Relaxed structures: R-3m Y2C(10-14) on Cmcm ZrSi2(010)

2 cells of Y2C(10-14) on 4 of ZrSi2(010), with [1-210] along [001]; the film is strained by +1.5% and −0.4% in the plane and −0.4% along its normal. The learned potential PET-MAD placed the film on the substrate, for up to three pairs of terminations. DFT then relaxed up to 6 Å on each side of the interface, with the rest of the substrate held and the rest of the film rigid, and the same atoms of each slab alone.

The interface (10 C, 32 Si, 20 Y and 16 Zr atoms), relaxed in r2SCAN+rVV10:
78
Lattice="7.3272 0 0 0 7.3641 0 0 0 38.4" pbc="T T F"
Si 2.749 0.001 6.615
Si 6.413 0.001 6.615
Si 0.911 1.836 6.613
Si 4.575 1.836 6.613
Si 2.749 3.683 6.615
Si 6.413 3.683 6.615
Si 0.911 5.518 6.613
Si 4.575 5.518 6.613
Zr 2.746 1.838 8.788
Zr 6.41 1.838 8.788
Zr 2.746 5.52 8.788
Zr 6.41 5.52 8.788
Si 0.915 3.68 9.53
Si 4.578 3.68 9.53
Si 0.915 7.362 9.53
Si 4.578 7.362 9.53
Si 2.748 0 11.088
Si 6.411 0 11.088
Si 2.748 3.682 11.088
Si 6.411 3.682 11.088
Zr 0.916 1.841 11.883
Zr 4.58 1.841 11.883
Zr 0.916 5.523 11.883
Zr 4.58 5.523 11.883
Si 0.916 0 14.019
Si 4.58 0 14.019
Si 2.748 1.841 14.021
Si 6.411 1.841 14.021
Si 0.916 3.682 14.019
Si 4.58 3.682 14.019
Si 2.748 5.523 14.021
Si 6.411 5.523 14.021
Zr 2.748 3.678 16.162
Zr 6.412 3.678 16.162
Zr 2.748 7.361 16.156
Zr 6.412 7.361 16.156
Si 0.916 1.829 17.022
Si 4.58 1.829 17.022
Si 0.916 5.528 17.027
Si 4.58 5.528 17.027
Si 2.748 1.827 18.605
Si 6.412 1.827 18.605
Si 2.748 5.519 18.612
Si 6.412 5.519 18.612
Zr 0.917 3.677 19.142
Zr 4.58 3.677 19.142
Zr 0.917 7.353 19.261
Zr 4.58 7.353 19.261
Y 2.749 5.642 21.516
Y 6.412 5.642 21.516
Y 2.749 1.704 21.57
Y 6.412 1.704 21.57
C 0.917 7.352 21.558
C 4.581 7.352 21.558
Y 0.917 0.099 23.997
Y 4.581 0.099 23.997
C 2.749 1.8 24.136
C 6.412 1.8 24.136
Y 0.917 3.458 24.183
Y 4.581 3.458 24.183
Y 2.75 1.86 26.573
Y 6.414 1.86 26.573
C 0.915 3.544 26.667
C 4.579 3.544 26.667
Y 2.746 5.234 26.762
Y 6.41 5.234 26.762
Y 0.914 3.586 29.155
Y 4.578 3.586 29.155
C 2.739 5.283 29.231
C 6.403 5.283 29.231
Y 0.91 6.971 29.236
Y 4.573 6.971 29.236
C 0.898 7.126 31.623
C 4.562 7.126 31.623
Y 2.741 5.409 31.651
Y 6.404 5.409 31.651
Y 2.731 1.303 31.838
Y 6.395 1.303 31.838

The strained slab of R-3m Y2C(10-14) alone (10 C and 20 Y atoms), relaxed in r2SCAN+rVV10:
30
Lattice="7.3272 0 0 0 7.3641 0 0 0 24" pbc="T T F"
Y 2.748 5.572 6.839
Y 6.411 5.572 6.838
Y 2.748 1.467 7.012
Y 6.411 1.467 7.013
C 0.916 7.137 7.06
C 4.579 7.137 7.06
C 2.747 1.635 9.429
C 6.411 1.635 9.429
Y 0.916 7.29 9.43
Y 4.58 7.29 9.43
Y 0.916 3.352 9.506
Y 4.58 3.352 9.506
Y 2.749 1.743 11.907
Y 6.413 1.743 11.907
C 0.914 3.427 12.001
C 4.578 3.427 12.001
Y 2.746 5.117 12.096
Y 6.409 5.117 12.096
Y 0.913 3.469 14.489
Y 4.577 3.469 14.489
C 2.738 5.166 14.565
C 6.402 5.166 14.565
Y 0.909 6.854 14.57
Y 4.572 6.854 14.57
Y 2.74 5.292 16.984
Y 6.403 5.292 16.984
C 0.897 7.009 16.957
C 4.561 7.009 16.957
Y 2.73 1.187 17.172
Y 6.394 1.187 17.172

The interface (10 C, 32 Si, 20 Y and 16 Zr atoms), relaxed in r2SCAN+rVV10:
78
Lattice="7.3272 0 0 0 7.3641 0 0 0 40.32" pbc="T T F"
Si 2.745 1.839 7.319
Si 6.409 1.839 7.319
Si 2.745 5.521 7.319
Si 6.409 5.521 7.319
Zr 0.913 3.681 7.907
Zr 4.577 3.681 7.907
Zr 0.913 7.363 7.907
Zr 4.577 7.363 7.907
Si 2.746 0.001 10.024
Si 6.41 0.001 10.024
Si 0.916 1.842 10.021
Si 4.579 1.842 10.021
Si 2.746 3.683 10.024
Si 6.41 3.683 10.024
Si 0.916 5.524 10.021
Si 4.579 5.524 10.021
Zr 2.748 1.841 12.172
Zr 6.411 1.841 12.172
Zr 2.748 5.523 12.172
Zr 6.411 5.523 12.172
Si 0.916 0 12.967
Si 4.58 0 12.967
Si 0.916 3.682 12.967
Si 4.58 3.682 12.967
Si 2.748 0 14.508
Si 6.411 0 14.508
Si 2.748 3.682 14.508
Si 6.411 3.682 14.508
Zr 0.916 1.841 15.303
Zr 4.58 1.841 15.303
Zr 0.916 5.523 15.303
Zr 4.58 5.523 15.303
Si 0.915 0.001 17.464
Si 4.579 0.001 17.464
Si 2.747 1.844 17.483
Si 6.411 1.844 17.483
Si 0.915 3.681 17.471
Si 4.579 3.681 17.471
Si 2.747 5.517 17.464
Si 6.411 5.517 17.464
Zr 2.746 3.717 19.58
Zr 6.41 3.717 19.58
Zr 2.747 7.327 19.571
Zr 6.41 7.327 19.571
Si 0.913 1.84 20.919
Si 4.576 1.84 20.919
Si 0.913 5.52 21.016
Si 4.576 5.52 21.016
Y 2.743 0.13 22.65
Y 6.407 0.131 22.65
Y 2.743 3.578 22.745
Y 6.407 3.578 22.745
C 0.912 1.842 22.835
C 4.575 1.842 22.835
Y 0.911 1.99 25.162
Y 4.575 1.99 25.162
C 2.743 3.725 25.235
C 6.406 3.725 25.235
Y 0.911 5.386 25.349
Y 4.575 5.386 25.349
Y 2.744 3.762 27.706
Y 6.408 3.762 27.706
C 0.909 5.447 27.801
C 4.573 5.447 27.801
Y 2.74 7.136 27.896
Y 6.404 7.136 27.896
Y 0.908 5.489 30.289
Y 4.572 5.489 30.289
Y 0.904 1.51 30.369
Y 4.567 1.51 30.369
C 2.733 7.185 30.365
C 6.397 7.185 30.365
C 0.892 1.664 32.756
C 4.556 1.664 32.756
Y 2.735 7.311 32.784
Y 6.398 7.311 32.784
Y 2.725 3.206 32.971
Y 6.389 3.206 32.971

The interface (10 C, 32 Si, 20 Y and 16 Zr atoms), relaxed in r2SCAN+rVV10:
78
Lattice="7.3272 0 0 0 7.3641 0 0 0 38.4" pbc="T T F"
Zr 2.744 3.681 6.547
Zr 6.407 3.681 6.547
Zr 2.744 7.363 6.547
Zr 6.407 7.363 6.547
Si 0.914 1.838 6.884
Si 4.578 1.838 6.884
Si 0.914 5.52 6.884
Si 4.578 5.52 6.884
Si 2.747 1.84 8.572
Si 6.41 1.84 8.572
Si 2.747 5.522 8.572
Si 6.41 5.522 8.572
Zr 0.915 3.68 9.479
Zr 4.578 3.68 9.479
Zr 0.915 7.362 9.479
Zr 4.578 7.362 9.479
Si 2.748 0 11.592
Si 6.411 0 11.592
Si 0.916 1.841 11.591
Si 4.58 1.841 11.591
Si 2.748 3.682 11.592
Si 6.411 3.682 11.592
Si 0.916 5.523 11.591
Si 4.58 5.523 11.591
Zr 2.748 1.841 13.729
Zr 6.411 1.841 13.729
Zr 2.748 5.523 13.729
Zr 6.411 5.523 13.729
Si 0.916 0 14.524
Si 4.58 0 14.524
Si 0.916 3.682 14.524
Si 4.58 3.682 14.524
Si 2.748 0.011 16.059
Si 6.411 0.011 16.059
Si 2.748 3.674 16.061
Si 6.411 3.674 16.061
Zr 0.916 5.528 16.813
Zr 4.58 5.528 16.813
Zr 0.916 1.839 16.861
Zr 4.58 1.839 16.861
Si 0.916 0.021 19.029
Si 4.58 0.021 19.029
Si 0.916 3.669 19.004
Si 4.58 3.669 19.004
Si 2.748 5.535 18.956
Si 6.412 5.535 18.956
Si 2.748 1.84 19.165
Si 6.412 1.84 19.165
Y 2.749 3.942 21.427
Y 6.412 3.942 21.427
Y 2.749 7.125 21.525
Y 6.412 7.125 21.525
C 0.917 5.497 21.918
C 4.58 5.497 21.919
Y 0.918 5.686 24.171
Y 4.581 5.686 24.172
C 2.749 0.043 24.286
C 6.413 0.043 24.286
Y 0.917 1.651 24.279
Y 4.581 1.651 24.279
Y 2.75 0.07 26.687
Y 6.414 0.07 26.687
C 0.915 1.754 26.781
C 4.579 1.754 26.781
Y 2.747 3.444 26.877
Y 6.41 3.444 26.877
Y 0.914 1.796 29.269
Y 4.578 1.796 29.269
C 2.739 3.493 29.345
C 6.403 3.493 29.345
Y 0.91 5.181 29.35
Y 4.573 5.181 29.35
C 0.898 5.336 31.737
C 4.562 5.336 31.737
Y 2.741 3.619 31.765
Y 6.404 3.619 31.765
Y 2.731 6.878 31.952
Y 6.395 6.878 31.952
